Relaxed structures from a DFT study of pyrrole adsorbed on bare β-Mo2N(001)

They can include metastable forms and reference structures, such as a clean host or a free molecule. Learned potentials proposed many of the starting structures, and made any amorphous part.

A slab (C4H5Mo64N33), relaxed in r2SCAN+rVV10 with the first 48 atoms held:
106
Lattice="12.0144 0 0 0 12.0144 0 0 0 27" pbc="T T F"
Mo 3.004 0 5
Mo 9.011 0 5
Mo 0 3.004 5
Mo 6.007 3.004 5
Mo 3.004 6.007 5
Mo 9.011 6.007 5
Mo 0 9.011 5
Mo 6.007 9.011 5
N 4.505 1.502 5.111
N 10.513 1.502 5.111
N 1.502 4.505 5.111
N 7.509 4.505 5.111
N 4.505 7.509 5.111
N 10.513 7.509 5.111
N 1.502 10.513 5.111
N 7.509 10.513 5.111
Mo 0 0 5.221
Mo 6.007 0 5.221
Mo 3.004 3.004 5.221
Mo 9.011 3.004 5.221
Mo 0 6.007 5.221
Mo 6.007 6.007 5.221
Mo 3.004 9.011 5.221
Mo 9.011 9.011 5.221
Mo 1.502 1.502 6.975
Mo 7.509 1.502 6.975
Mo 4.505 4.505 6.975
Mo 10.513 4.505 6.975
Mo 1.502 7.509 6.975
Mo 7.509 7.509 6.975
Mo 4.505 10.513 6.975
Mo 10.513 10.513 6.975
N 3.004 0 7.085
N 9.011 0 7.085
N 0 3.004 7.085
N 6.007 3.004 7.085
N 3.004 6.007 7.085
N 9.011 6.007 7.085
N 0 9.011 7.085
N 6.007 9.011 7.085
Mo 4.505 1.502 7.196
Mo 10.513 1.502 7.196
Mo 1.502 4.505 7.196
Mo 7.509 4.505 7.196
Mo 4.505 7.509 7.196
Mo 10.513 7.509 7.196
Mo 1.502 10.513 7.196
Mo 7.509 10.513 7.196
N 7.511 7.507 9.048
N 4.501 10.517 9.039
N 1.497 1.507 9.085
N 7.51 1.496 9.073
N 4.507 4.51 9.073
N 10.515 4.502 9.086
N 1.508 7.508 9.073
N 10.508 10.511 9.074
Mo 12.003 0.005 9.185
Mo 2.999 3.015 9.185
Mo 9.019 2.993 9.185
Mo 0.01 5.999 9.185
Mo 6.024 6.015 9.154
Mo 3.01 9.03 9.167
Mo 9.003 8.994 9.155
Mo 5.989 12.008 9.165
Mo 9.049 0.037 9.289
Mo 0 3.003 9.316
Mo 6.005 2.998 9.302
Mo 2.966 5.969 9.29
Mo 9.002 6.016 9.315
Mo 0.005 9.012 9.302
Mo 6.011 9.007 9.316
Mo 3.011 12.007 9.305
Mo 4.509 1.507 10.971
Mo 10.511 1.498 10.974
Mo 1.505 4.507 10.974
Mo 7.508 4.487 10.97
Mo 10.531 7.51 10.97
Mo 4.543 7.556 11.004
Mo 1.496 10.508 10.971
Mo 7.461 10.475 11.004
Mo 1.53 1.473 11.071
Mo 7.526 1.541 11.058
Mo 4.482 4.455 11.059
Mo 10.485 4.534 11.072
Mo 1.464 7.492 11.059
Mo 7.504 7.516 11.121
Mo 4.545 10.47 11.109
Mo 10.562 10.536 11.059
N 6 0.049 11.291
N 6.009 5.94 11.26
N 2.953 9.017 11.295
N 9.078 9.01 11.261
N 0.009 0.022 11.384
N 2.982 2.995 11.384
N 9.032 3.002 11.382
N 0.002 5.986 11.382
C 5.075 8.216 13.084
N 5.298 9.717 13.063
C 6.798 9.947 13.084
C 6.386 7.67 13.464
C 7.35 8.638 13.465
H 6.53 6.642 13.767
H 4.25 7.962 13.753
H 8.379 8.499 13.768
H 7.048 10.774 13.753
H 4.881 10.133 13.893

A slab (C4H5Mo64N33), relaxed in r2SCAN+rVV10 with the first 48 atoms held:
106
Lattice="12.0144 0 0 0 12.0144 0 0 0 27" pbc="T T F"
Mo 3.004 0 5
Mo 9.011 0 5
Mo 0 3.004 5
Mo 6.007 3.004 5
Mo 3.004 6.007 5
Mo 9.011 6.007 5
Mo 0 9.011 5
Mo 6.007 9.011 5
N 4.505 1.502 5.111
N 10.513 1.502 5.111
N 1.502 4.505 5.111
N 7.509 4.505 5.111
N 4.505 7.509 5.111
N 10.513 7.509 5.111
N 1.502 10.513 5.111
N 7.509 10.513 5.111
Mo 0 0 5.221
Mo 6.007 0 5.221
Mo 3.004 3.004 5.221
Mo 9.011 3.004 5.221
Mo 0 6.007 5.221
Mo 6.007 6.007 5.221
Mo 3.004 9.011 5.221
Mo 9.011 9.011 5.221
Mo 1.502 1.502 6.975
Mo 7.509 1.502 6.975
Mo 4.505 4.505 6.975
Mo 10.513 4.505 6.975
Mo 1.502 7.509 6.975
Mo 7.509 7.509 6.975
Mo 4.505 10.513 6.975
Mo 10.513 10.513 6.975
N 3.004 0 7.085
N 9.011 0 7.085
N 0 3.004 7.085
N 6.007 3.004 7.085
N 3.004 6.007 7.085
N 9.011 6.007 7.085
N 0 9.011 7.085
N 6.007 9.011 7.085
Mo 4.505 1.502 7.196
Mo 10.513 1.502 7.196
Mo 1.502 4.505 7.196
Mo 7.509 4.505 7.196
Mo 4.505 7.509 7.196
Mo 10.513 7.509 7.196
Mo 1.502 10.513 7.196
Mo 7.509 10.513 7.196
Mo 12.011 12.011 8.87
N 1.494 1.495 9.064
N 7.5 1.501 9.075
N 4.498 4.498 9.093
N 10.508 4.499 9.08
N 1.501 7.5 9.075
N 7.516 7.516 9.095
N 4.498 10.508 9.08
N 10.515 10.515 9.068
Mo 2.979 2.979 9.223
Mo 8.989 3.024 9.178
Mo 6.008 6.008 9.185
Mo 12.013 6 9.188
Mo 3.023 8.989 9.179
Mo 9.032 9.032 9.225
Mo 6 12.013 9.188
Mo 2.992 0.007 9.32
Mo 0.006 2.992 9.32
Mo 6.004 3.005 9.312
Mo 3.005 6.004 9.312
Mo 9.012 6.006 9.316
Mo 6.006 9.013 9.316
Mo 11.992 8.982 9.29
Mo 8.982 11.992 9.291
N 0.002 0.002 10.848
Mo 10.561 1.45 10.995
Mo 4.516 1.502 10.976
Mo 1.501 4.516 10.976
Mo 7.505 4.512 10.989
Mo 4.511 7.506 10.989
Mo 10.516 7.486 10.978
Mo 7.486 10.517 10.978
Mo 1.45 10.562 10.996
Mo 1.536 1.536 11.122
Mo 7.521 1.522 11.056
Mo 4.509 4.51 11.08
Mo 10.507 4.503 11.065
Mo 1.522 7.521 11.056
Mo 7.505 7.505 11.081
Mo 4.503 10.507 11.065
Mo 10.467 10.464 11.112
N 6.01 0.009 11.374
N 3.032 3.033 11.424
N 9.003 3.023 11.37
N 0.008 6.01 11.374
N 6.006 6.006 11.383
N 3.023 9.004 11.371
N 8.978 8.978 11.418
N 0.776 0.782 13.113
C 11.29 1.007 13.069
C 1.014 11.299 13.071
C 11.694 10.681 13.212
C 10.685 11.68 13.21
H 11.567 9.712 13.677
H 9.719 11.543 13.68
H 10.982 1.756 13.799
H 1.77 10.998 13.797
H 1.161 1.172 13.968

A slab (C4H5Mo64N33), relaxed in r2SCAN+rVV10 with the first 48 atoms held:
106
Lattice="12.0144 0 0 0 12.0144 0 0 0 27" pbc="T T F"
Mo 3.004 0 5
Mo 9.011 0 5
Mo 0 3.004 5
Mo 6.007 3.004 5
Mo 3.004 6.007 5
Mo 9.011 6.007 5
Mo 0 9.011 5
Mo 6.007 9.011 5
N 4.505 1.502 5.111
N 10.513 1.502 5.111
N 1.502 4.505 5.111
N 7.509 4.505 5.111
N 4.505 7.509 5.111
N 10.513 7.509 5.111
N 1.502 10.513 5.111
N 7.509 10.513 5.111
Mo 0 0 5.221
Mo 6.007 0 5.221
Mo 3.004 3.004 5.221
Mo 9.011 3.004 5.221
Mo 0 6.007 5.221
Mo 6.007 6.007 5.221
Mo 3.004 9.011 5.221
Mo 9.011 9.011 5.221
Mo 1.502 1.502 6.975
Mo 7.509 1.502 6.975
Mo 4.505 4.505 6.975
Mo 10.513 4.505 6.975
Mo 1.502 7.509 6.975
Mo 7.509 7.509 6.975
Mo 4.505 10.513 6.975
Mo 10.513 10.513 6.975
N 3.004 0 7.085
N 9.011 0 7.085
N 0 3.004 7.085
N 6.007 3.004 7.085
N 3.004 6.007 7.085
N 9.011 6.007 7.085
N 0 9.011 7.085
N 6.007 9.011 7.085
Mo 4.505 1.502 7.196
Mo 10.513 1.502 7.196
Mo 1.502 4.505 7.196
Mo 7.509 4.505 7.196
Mo 4.505 7.509 7.196
Mo 10.513 7.509 7.196
Mo 1.502 10.513 7.196
Mo 7.509 10.513 7.196
N 7.524 1.497 9.033
N 4.5 4.513 9.047
N 1.51 1.51 9.084
N 10.503 4.503 9.075
Mo 5.994 6.008 9.149
N 1.496 7.513 9.085
N 7.504 7.497 9.072
N 4.511 10.527 9.08
N 10.514 10.505 9.084
Mo 6.035 0.027 9.18
Mo 3.018 3.023 9.197
Mo 8.984 2.993 9.162
Mo 11.998 6.001 9.19
Mo 2.998 9.031 9.189
Mo 9.016 8.99 9.186
Mo 0.015 12.009 9.187
Mo 5.992 2.981 9.259
Mo 12.007 2.995 9.307
Mo 3.006 6.022 9.302
Mo 9.033 6.031 9.301
Mo -0.001 9.009 9.313
Mo 5.998 9.008 9.299
Mo 2.981 11.99 9.299
Mo 9.008 12.011 9.31
Mo 4.549 1.532 11.006
Mo 10.514 1.506 10.972
Mo 1.505 4.502 10.977
Mo 4.5 7.529 10.972
Mo 10.512 7.496 10.967
Mo 1.505 10.52 10.971
Mo 7.517 10.487 10.966
Mo 1.454 1.481 11.069
Mo 4.566 4.439 11.077
Mo 7.444 4.447 11.084
Mo 10.571 4.532 11.063
Mo 1.524 7.484 11.067
Mo 7.551 7.592 11.06
Mo 4.462 10.447 11.068
Mo 10.494 10.545 11.066
Mo 7.366 1.574 11.156
N 2.968 2.991 11.334
N 9.052 2.991 11.258
N 5.996 6.125 11.26
N 6.007 11.889 11.3
N 0.017 6.021 11.392
N 2.954 9.003 11.395
N 9.065 9.025 11.395
N 12.008 11.998 11.386
C 5.955 2.265 12.835
C 5.941 3.744 12.793
H 5.025 1.694 13.102
H 5.025 4.313 13.143
C 7.215 4.181 13.333
C 7.207 1.865 13.435
N 7.827 3.042 13.918
H 7.344 5.121 13.856
H 7.347 0.957 14.007
H 8.837 3.043 13.973

A slab (C4H5Mo64N33), relaxed in rev-vdW-DF2 with the first 48 atoms held:
106
Lattice="12.0456 0 0 0 12.0456 0 0 0 27.0702" pbc="T T F"
Mo 3.012 0 5.013
Mo 9.034 0 5.013
Mo 0 3.012 5.013
Mo 6.023 3.012 5.013
Mo 3.012 6.023 5.013
Mo 9.034 6.023 5.013
Mo 0 9.034 5.013
Mo 6.023 9.034 5.013
N 4.517 1.506 5.124
N 10.54 1.506 5.124
N 1.506 4.517 5.124
N 7.529 4.517 5.124
N 4.517 7.529 5.124
N 10.54 7.529 5.124
N 1.506 10.54 5.124
N 7.529 10.54 5.124
Mo 0 0 5.235
Mo 6.023 0 5.235
Mo 3.012 3.012 5.235
Mo 9.034 3.012 5.235
Mo 0 6.023 5.235
Mo 6.023 6.023 5.235
Mo 3.012 9.034 5.235
Mo 9.034 9.034 5.235
Mo 1.506 1.506 6.993
Mo 7.529 1.506 6.993
Mo 4.517 4.517 6.993
Mo 10.54 4.517 6.993
Mo 1.506 7.529 6.993
Mo 7.529 7.529 6.993
Mo 4.517 10.54 6.993
Mo 10.54 10.54 6.993
N 3.012 0 7.103
N 9.034 0 7.103
N 0 3.012 7.103
N 6.023 3.012 7.103
N 3.012 6.023 7.103
N 9.034 6.023 7.103
N 0 9.034 7.103
N 6.023 9.034 7.103
Mo 4.517 1.506 7.215
Mo 10.54 1.506 7.215
Mo 1.506 4.517 7.215
Mo 7.529 4.517 7.215
Mo 4.517 7.529 7.215
Mo 10.54 7.529 7.215
Mo 1.506 10.54 7.215
Mo 7.529 10.54 7.215
Mo 12.042 12.042 8.903
N 1.5 1.5 9.087
N 7.521 1.506 9.102
N 4.511 4.511 9.119
N 10.537 4.511 9.107
N 1.506 7.521 9.102
N 7.535 7.534 9.12
N 4.511 10.537 9.107
N 10.541 10.541 9.091
Mo 2.991 2.991 9.243
Mo 9.014 3.03 9.202
Mo 6.024 6.024 9.207
Mo 12.044 6.017 9.21
Mo 3.03 9.014 9.202
Mo 9.052 9.052 9.247
Mo 6.017 12.044 9.21
Mo 3.003 0.01 9.338
Mo 0.01 3.003 9.338
Mo 6.021 3.012 9.332
Mo 3.012 6.021 9.332
Mo 9.036 6.021 9.336
Mo 6.021 9.035 9.336
Mo 12.02 9.005 9.308
Mo 9.005 12.02 9.308
N 0.001 0.001 10.887
Mo 4.528 1.506 11.016
Mo 10.588 1.456 11.028
Mo 1.506 4.528 11.016
Mo 7.526 4.522 11.028
Mo 4.522 7.526 11.028
Mo 10.543 7.506 11.019
Mo 7.506 10.543 11.019
Mo 1.457 10.587 11.028
Mo 7.542 1.522 11.091
Mo 4.521 4.52 11.113
Mo 10.537 4.514 11.099
Mo 1.522 7.541 11.091
Mo 7.525 7.525 11.114
Mo 4.515 10.536 11.099
Mo 10.5 10.5 11.142
Mo 1.536 1.536 11.153
N 6.025 0.007 11.392
N 3.036 3.035 11.439
N 9.028 3.028 11.39
N 0.007 6.025 11.391
N 6.022 6.022 11.399
N 3.028 9.028 11.39
N 9.007 9.007 11.434
N 0.788 0.788 13.148
C 11.333 1.02 13.109
C 1.02 11.333 13.108
C 11.726 10.719 13.252
C 10.719 11.728 13.252
H 11.595 9.745 13.722
H 9.743 11.597 13.721
H 11.025 1.788 13.831
H 1.786 11.024 13.831
H 1.19 1.19 14.002

A slab (C4H5Mo64N33), relaxed in vdW-DF2 with the first 48 atoms held:
106
Lattice="12.3616 0 0 0 12.3616 0 0 0 27.7803" pbc="T T F"
Mo 3.091 0 5.144
Mo 9.271 0 5.144
Mo 0 3.091 5.144
Mo 6.181 3.091 5.144
Mo 3.091 6.181 5.144
Mo 9.271 6.181 5.144
Mo 0 9.271 5.144
Mo 6.181 9.271 5.144
N 4.635 1.545 5.259
N 10.817 1.545 5.259
N 1.545 4.635 5.259
N 7.726 4.635 5.259
N 4.635 7.726 5.259
N 10.817 7.726 5.259
N 1.545 10.817 5.259
N 7.726 10.817 5.259
Mo 0 0 5.372
Mo 6.181 0 5.372
Mo 3.091 3.091 5.372
Mo 9.271 3.091 5.372
Mo 0 6.181 5.372
Mo 6.181 6.181 5.372
Mo 3.091 9.271 5.372
Mo 9.271 9.271 5.372
Mo 1.545 1.545 7.177
Mo 7.726 1.545 7.177
Mo 4.635 4.635 7.177
Mo 10.817 4.635 7.177
Mo 1.545 7.726 7.177
Mo 7.726 7.726 7.177
Mo 4.635 10.817 7.177
Mo 10.817 10.817 7.177
N 3.091 0 7.29
N 9.271 0 7.29
N 0 3.091 7.29
N 6.181 3.091 7.29
N 3.091 6.181 7.29
N 9.271 6.181 7.29
N 0 9.271 7.29
N 6.181 9.271 7.29
Mo 4.635 1.545 7.404
Mo 10.817 1.545 7.404
Mo 1.545 4.635 7.404
Mo 7.726 4.635 7.404
Mo 4.635 7.726 7.404
Mo 10.817 7.726 7.404
Mo 1.545 10.817 7.404
Mo 7.726 10.817 7.404
Mo 12.357 12.357 9.123
N 1.539 1.539 9.344
N 10.82 10.82 9.345
N 7.721 1.545 9.357
N 4.63 4.629 9.374
N 10.813 4.629 9.36
N 1.545 7.722 9.357
N 7.735 7.735 9.377
N 4.629 10.812 9.36
Mo 6.176 -0.001 9.458
Mo 3.071 3.071 9.494
Mo 9.247 3.116 9.453
Mo -0.001 6.176 9.457
Mo 6.183 6.182 9.454
Mo 3.116 9.247 9.453
Mo 9.291 9.291 9.502
Mo 3.085 0.016 9.629
Mo 0.016 3.085 9.629
Mo 6.182 3.093 9.623
Mo 3.093 6.181 9.622
Mo 9.269 6.176 9.626
Mo 12.329 9.241 9.605
Mo 6.176 9.269 9.626
Mo 9.241 12.329 9.605
N 12.351 12.352 11.159
Mo 4.661 1.539 11.325
Mo 10.891 1.491 11.324
Mo 7.719 4.645 11.336
Mo 1.539 4.661 11.325
Mo 4.645 7.719 11.336
Mo 10.828 7.694 11.327
Mo 7.693 10.828 11.327
Mo 1.488 10.891 11.325
Mo 7.75 1.567 11.4
Mo 4.632 4.632 11.421
Mo 10.802 4.622 11.407
Mo 7.722 7.722 11.424
Mo 1.566 7.75 11.4
Mo 10.748 10.749 11.445
Mo 4.621 10.802 11.407
Mo 1.594 1.593 11.461
N 6.182 0.006 11.694
N 9.26 3.11 11.699
N 0.006 6.182 11.694
N 6.176 6.176 11.705
N 3.11 9.261 11.699
N 3.119 3.119 11.752
N 9.227 9.227 11.751
N 0.8 0.8 13.494
C 11.63 1.027 13.483
C 1.02 11.628 13.483
C 12.039 11.059 13.751
C 11.053 12.052 13.753
H 11.901 10.061 14.141
H 10.052 11.921 14.138
H 11.351 1.825 14.171
H 1.812 11.346 14.177
H 1.196 1.195 14.349
